Relaxed surfaces of Hf6C (P-31m)

Miller indices refer to the conventional cell with roughly a = 5.6 Å, c = 5.1 Å. A slab's termination, or an adsorbate's site, needn't be the most stable one. Unless it was free, the lattice is the bulk crystal's, which may come from another functional.

A (10-10) slab (3 C and 18 Hf atoms), relaxed in r2SCAN:
21
Lattice="5.2024 0 0 0 5.5973 0 0 0 27.8595" pbc="T T F"
Hf 3.945 1.708 7.605
Hf 1.257 3.89 7.605
C 0 2.799 8.988
Hf 1.349 0.956 9.132
Hf 3.853 4.641 9.132
Hf 3.905 1.877 10.669
Hf 1.297 3.721 10.669
Hf 1.337 0.91 12.344
Hf 3.866 4.687 12.344
C 0 0 13.93
Hf 3.887 1.826 13.93
Hf 1.316 3.771 13.93
Hf 1.337 0.91 15.516
Hf 3.866 4.687 15.516
Hf 3.905 1.877 17.19
Hf 1.297 3.721 17.19
Hf 1.349 0.956 18.728
Hf 3.853 4.641 18.728
C 0 2.799 18.872
Hf 3.945 1.708 20.254
Hf 1.257 3.89 20.254

A (2-1-11) slab (5 C and 30 Hf atoms), relaxed in r2SCAN:
35
Lattice="7.6417 0 0 1.4918 7.4946 0 0 0 25.3135" pbc="T T F"
Hf 5.771 2.704 7.626
C 3.563 2.924 7.627
Hf 3.779 5.132 7.626
Hf 0.266 0.218 7.653
Hf 3.258 0.719 7.998
Hf 1.342 3.055 7.998
Hf 6.863 5.632 8.035
Hf 5.864 0.576 9.962
Hf 3.782 3.103 9.997
Hf 1.71 5.639 9.962
C 7.074 5.805 10.2
Hf 1.262 1.036 10.425
Hf 6.859 3.561 10.36
Hf 4.831 6.032 10.36
Hf 7.322 6.008 12.415
Hf 3.737 1.022 12.498
Hf 1.732 3.466 12.498
C 1.492 1.224 12.657
Hf 6.888 1.427 12.815
Hf 2.744 6.477 12.815
Hf 4.795 3.935 12.899
Hf 1.722 1.413 14.888
Hf 7.286 3.91 14.954
Hf 5.258 6.382 14.954
C 5.043 4.138 15.113
Hf 8.335 6.84 15.316
Hf 4.761 1.872 15.352
Hf 2.766 4.304 15.352
Hf 7.367 1.729 17.315
Hf 5.254 4.311 17.279
Hf 3.134 6.888 17.315
Hf 2.718 2.23 17.661
Hf 8.338 4.811 17.688
C 8.554 7.019 17.686
Hf 6.346 7.239 17.688

A (11-21) slab (10 C and 60 Hf atoms), relaxed in r2SCAN:
70
Lattice="7.6417 0 0 -2.9836 14.9892 0 0 0 27.3233" pbc="T T F"
Hf 3.548 1.344 8.566
Hf 5.603 3.818 8.6
Hf 4.115 11.138 8.641
Hf 0.018 6.255 8.683
Hf 2.132 8.688 8.676
Hf -1.61 13.866 8.666
Hf 2.822 13.978 8.839
Hf 0.608 2.013 8.903
Hf 2.647 4.277 9.043
Hf 0.999 11.521 8.986
Hf 4.652 6.722 9.145
Hf -1.021 9.09 9.117
C 7.4 0.176 9.44
C 4.177 2.908 9.997
C 2.597 10.342 10.007
Hf 5.774 1.512 10.737
Hf -1.394 11.646 10.929
Hf 0.557 14.064 10.887
Hf 0.122 4.19 10.991
Hf 2.11 6.574 11.027
Hf 4.192 9.112 11.003
Hf 2.548 2.172 11.387
Hf 4.569 4.596 11.449
Hf 1.01 9.617 11.433
Hf 3.008 12.091 11.368
Hf -0.995 7.092 11.513
Hf -2.484 14.574 11.452
C -0.926 13.292 12.441
C 0.575 5.808 12.526
Hf 0.061 1.986 13.387
Hf 2.155 4.504 13.44
Hf 0.637 12.014 13.398
Hf 2.71 14.536 13.391
Hf 4.225 7.03 13.474
Hf -1.409 9.487 13.473
Hf 2.483 0.007 13.849
Hf 4.553 2.533 13.883
Hf -0.994 5.051 13.936
Hf 1.015 7.49 13.932
Hf 3.087 10.012 13.926
Hf 5.133 12.538 13.851
C 6.133 1.229 14.797
C 4.651 8.734 14.882
Hf -2.923 14.934 15.811
Hf 2.139 2.44 15.875
Hf 4.16 4.865 15.937
Hf -1.434 7.452 15.871
Hf 2.715 12.409 15.891
Hf 0.716 9.935 15.955
Hf 4.598 0.463 16.296
Hf 6.586 2.847 16.332
Hf -0.467 12.914 16.32
Hf 3.167 7.962 16.436
Hf 5.118 10.38 16.394
Hf 0.934 5.525 16.587
C 2.531 4.129 17.327
C 1.127 11.684 17.317
C -0.692 6.861 17.883
Hf 2.056 0.314 18.179
Hf 4.745 12.936 18.207
Hf 4.061 2.76 18.28
Hf 2.725 10.505 18.338
Hf 6.1 5.024 18.42
Hf 0.903 8.048 18.484
Hf 6.69 0.782 18.641
Hf 1.592 13.338 18.648
Hf 1.105 3.218 18.723
Hf 5.335 8.16 18.658
Hf -0.39 10.888 18.683
Hf 3.16 5.692 18.757

A (10-10) slab (2 C and 12 Hf atoms), relaxed in RPBE:
14
Lattice="5.2593 0 0 0 5.6513 0 0 0 23.0866" pbc="T T F"
Hf 3.993 1.738 7.609
Hf 1.266 3.913 7.609
C 0 2.826 9.02
Hf 1.357 0.965 9.14
Hf 3.903 4.687 9.14
Hf 3.934 1.901 10.704
Hf 1.325 3.75 10.704
Hf 1.325 0.924 12.383
Hf 3.934 4.727 12.383
Hf 3.903 1.861 13.947
Hf 1.357 3.79 13.947
C 0 0 14.067
Hf 1.266 1.088 15.477
Hf 3.993 4.564 15.477

A (10-10) slab with H added as an adsorbate (4 C, 1 H and 24 Hf atoms), relaxed in RPBE with the first 14 atoms held:
29
Lattice="5.2593 5.6513 0 -5.2593 5.6513 0 0 0 23.0866" pbc="T T F"
Hf -1.266 1.738 6.359
Hf 1.266 3.913 6.359
Hf -1.266 7.389 6.359
Hf 1.266 9.565 6.359
C 0 2.826 7.77
C 0 8.477 7.77
Hf -1.357 4.687 7.89
Hf 3.903 4.687 7.89
Hf -3.903 6.616 7.89
Hf 1.357 6.616 7.89
Hf -1.325 1.901 9.454
Hf 1.325 3.75 9.454
Hf -1.325 7.553 9.454
Hf 1.325 9.401 9.454
Hf -1.329 4.736 11.129
Hf 3.935 4.719 11.123
Hf -3.935 6.583 11.123
Hf 1.329 6.567 11.129
Hf -1.369 1.842 12.738
Hf 1.353 3.785 12.688
Hf -1.353 7.518 12.688
Hf 1.369 9.46 12.738
C 0 0 12.796
C 0 5.651 12.807
H -2.63 2.826 14.163
Hf -1.25 4.593 14.226
Hf 3.985 4.576 14.22
Hf -3.985 6.726 14.22
Hf 1.25 6.71 14.226

A (10-10) slab with H added as an adsorbate (4 C, 1 H and 24 Hf atoms), relaxed in RPBE with the first 14 atoms held:
29
Lattice="5.2593 5.6513 0 -5.2593 5.6513 0 0 0 23.0866" pbc="T T F"
Hf -1.266 1.738 6.359
Hf 1.266 3.913 6.359
Hf -1.266 7.389 6.359
Hf 1.266 9.565 6.359
C 0 2.826 7.77
C 0 8.477 7.77
Hf -1.357 4.687 7.89
Hf 3.903 4.687 7.89
Hf -3.903 6.616 7.89
Hf 1.357 6.616 7.89
Hf -1.325 1.901 9.454
Hf 1.325 3.75 9.454
Hf -1.325 7.553 9.454
Hf 1.325 9.401 9.454
Hf -1.338 4.729 11.122
Hf 3.946 4.716 11.132
Hf 1.325 6.578 11.124
Hf -3.951 6.567 11.153
Hf 1.346 3.783 12.649
Hf -1.356 1.869 12.71
Hf -1.349 7.52 12.695
C -0.002 5.654 12.789
Hf 1.36 9.469 12.785
C 5.233 5.645 12.867
Hf -1.236 4.575 14.218
Hf 3.886 4.574 14.221
Hf 1.269 6.687 14.22
Hf -3.994 6.765 14.243
H -3.301 4.802 14.583

A (10-10) slab with H added as an adsorbate (4 C, 1 H and 24 Hf atoms), relaxed in RPBE with the first 14 atoms held:
29
Lattice="5.2593 5.6513 0 -5.2593 5.6513 0 0 0 23.0866" pbc="T T F"
Hf -1.266 1.738 6.359
Hf 1.266 3.913 6.359
Hf -1.266 7.389 6.359
Hf 1.266 9.565 6.359
C 0 2.826 7.77
C 0 8.477 7.77
Hf -1.357 4.687 7.89
Hf 3.903 4.687 7.89
Hf -3.903 6.616 7.89
Hf 1.357 6.616 7.89
Hf -1.325 1.901 9.454
Hf 1.325 3.75 9.454
Hf -1.325 7.553 9.454
Hf 1.325 9.401 9.454
Hf -1.335 4.726 11.15
Hf 3.943 4.726 11.137
Hf -3.942 6.576 11.137
Hf 1.335 6.576 11.15
Hf -1.349 1.855 12.709
Hf 1.351 3.773 12.671
Hf -1.352 7.53 12.672
Hf 1.349 9.448 12.712
C 0 0 12.835
C 0 5.652 12.805
Hf 3.971 4.545 14.21
Hf -3.973 6.759 14.211
Hf -1.235 4.645 14.297
Hf 1.236 6.656 14.299
H -0.002 5.652 15.558

A (0001) slab (2 C and 12 Hf atoms), relaxed in RPBE:
14
Lattice="5.6513 0 0 -2.8257 4.8942 0 0 0 22.9333" pbc="T T F"
Hf 3.849 0 7.56
Hf 0.901 1.561 7.56
Hf -1.924 3.333 7.56
C 0 0 8.869
Hf 1.86 0 10.136
Hf -0.93 1.611 10.136
Hf 1.896 3.283 10.136
Hf 3.791 0 12.797
Hf 0.93 1.611 12.797
Hf -1.896 3.283 12.797
C 0 0 14.065
Hf 1.803 0 15.373
Hf -0.901 1.561 15.373
Hf 1.924 3.333 15.373

A (0001) slab with H added as an adsorbate (6 C, 1 H and 36 Hf atoms), relaxed in RPBE with the first 21 atoms held:
43
Lattice="0 9.7884 0 -8.477 4.8942 0 0 0 22.9333" pbc="T T F"
Hf -1.924 3.333 6.31
Hf -4.628 4.894 6.31
Hf -7.576 6.455 6.31
Hf -1.924 6.455 6.31
Hf -4.75 8.227 6.31
Hf -7.454 9.788 6.31
Hf -1.803 9.788 6.31
Hf -4.75 11.35 6.31
Hf -7.576 13.121 6.31
C 0 0 7.619
C -2.826 4.894 7.619
C -5.651 9.788 7.619
Hf -0.93 1.611 8.886
Hf -3.756 3.283 8.886
Hf -6.617 4.894 8.886
Hf -0.966 4.894 8.886
Hf -3.756 6.505 8.886
Hf -6.581 8.177 8.886
Hf -0.93 8.177 8.886
Hf -3.791 9.788 8.886
Hf -6.581 11.399 8.886
Hf -1.894 3.278 11.546
Hf -7.543 6.509 11.546
Hf -1.897 6.5 11.544
Hf -4.725 8.182 11.544
Hf -7.517 9.79 11.546
Hf -1.855 9.79 11.543
Hf -4.686 4.898 11.555
Hf -4.718 11.397 11.555
Hf -7.55 13.07 11.555
C -8.468 4.912 12.822
C -2.815 4.878 12.822
C -5.671 9.788 12.822
Hf -0.902 1.563 14.135
Hf -3.771 3.352 14.126
Hf -6.669 4.847 14.126
Hf -1.022 4.893 14.135
Hf -3.729 6.486 14.089
Hf -6.554 8.227 14.135
Hf -0.927 8.211 14.089
Hf -3.822 9.774 14.089
Hf -6.514 11.379 14.126
H -5.651 3.263 15.121

A (0001) slab with H added as an adsorbate (6 C, 1 H and 36 Hf atoms), relaxed in RPBE with the first 21 atoms held:
43
Lattice="0 9.7884 0 -8.477 4.8942 0 0 0 22.9333" pbc="T T F"
Hf -1.924 3.333 6.31
Hf -4.628 4.894 6.31
Hf -7.576 6.455 6.31
Hf -1.924 6.455 6.31
Hf -4.75 8.227 6.31
Hf -7.454 9.788 6.31
Hf -1.803 9.788 6.31
Hf -4.75 11.35 6.31
Hf -7.576 13.121 6.31
C 0 0 7.619
C -2.826 4.894 7.619
C -5.651 9.788 7.619
Hf -0.93 1.611 8.886
Hf -3.756 3.283 8.886
Hf -6.617 4.894 8.886
Hf -0.966 4.894 8.886
Hf -3.756 6.505 8.886
Hf -6.581 8.177 8.886
Hf -0.93 8.177 8.886
Hf -3.791 9.788 8.886
Hf -6.581 11.399 8.886
Hf -1.897 3.285 11.546
Hf -4.683 4.894 11.546
Hf -1.897 6.503 11.546
Hf -4.72 8.175 11.548
Hf -7.514 9.788 11.548
Hf -4.72 11.402 11.548
Hf -7.547 6.504 11.556
Hf -1.859 9.788 11.556
Hf -7.547 13.072 11.556
C 0 0 12.802
C -2.826 4.894 12.816
C -5.651 9.788 12.814
Hf -0.893 1.548 14.141
Hf -3.727 3.333 14.125
Hf -6.689 4.894 14.14
Hf -1.022 4.894 14.124
Hf -3.727 6.455 14.125
Hf -6.551 8.229 14.118
Hf -0.893 8.24 14.141
Hf -3.85 9.788 14.117
Hf -6.551 11.348 14.118
H 0.001 0 15.343
